Relaxed point defects in Ca3MnN3 (P63/m)

Each is one defect in a periodic cell, named by the atoms that it adds and removes. Nearby atoms may have rearranged, and its site needn't be the most stable one. Unless it was free, the lattice is the bulk crystal's, which may come from another functional.

One interstitial He atom (Ca24HeMn8N24), relaxed in r2SCAN with the lattice free:
57
Lattice="-3.5846 6.2083 -5.0021 0 0.0001 10.0043 10.7536 6.2084 20.0086" pbc="T T T"
N -0.652 2.516 1.243
Mn -0.019 4.164 1.235
N -1.136 5.537 1.234
N 1.828 1.818 3.731
Ca -0.666 2.31 3.74
Ca -1.315 5.643 3.739
N 1.097 6.922 3.736
Ca 1.636 1.705 6.235
N -0.652 2.503 6.238
Mn -0.01 4.156 6.237
N 1.737 4.436 6.236
N -1.121 5.528 6.244
Ca 1.28 6.813 6.238
N 1.82 1.811 8.739
Mn 3.568 2.089 8.739
Ca -0.652 2.29 8.741
N 4.201 3.741 8.74
Ca 1.918 4.539 8.738
Ca -1.29 5.643 8.742
N 1.096 6.919 8.74
Ca 2.933 8.494 8.74
Ca 1.645 1.729 11.238
Ca 4.204 3.954 11.242
N 1.733 4.435 11.24
Ca 1.282 6.815 11.241
Ca 5.219 7.909 11.243
N 2.936 8.707 11.241
Mn 3.572 2.093 13.742
N 4.204 3.746 13.743
Ca 1.917 4.541 13.741
Ca 5.857 5.636 13.743
N 5.4 8.013 13.745
Ca 2.934 8.498 13.744
Ca 5.501 10.743 13.746
Ca 4.203 3.951 16.242
Mn 7.153 4.151 16.244
N 6.04 5.526 16.245
Ca 8.452 6.805 16.242
Ca 5.22 7.908 16.244
N 2.933 8.703 16.243
Ca 7.803 10.138 16.241
N 5.309 10.63 16.251
Ca 5.855 5.633 18.745
N 8.273 6.911 18.747
N 5.404 8.014 18.745
Mn 7.156 8.284 18.746
N 7.789 9.932 18.739
Ca 5.492 10.719 18.747
Mn 7.15 4.147 21.245
N 6.041 5.53 21.246
Ca 8.427 6.805 21.244
Ca 7.789 10.158 21.244
N 5.317 10.638 21.246
He 10.738 6.224 22.496
N 8.258 6.921 23.742
Mn 7.147 8.293 23.749
N 7.789 9.945 23.747
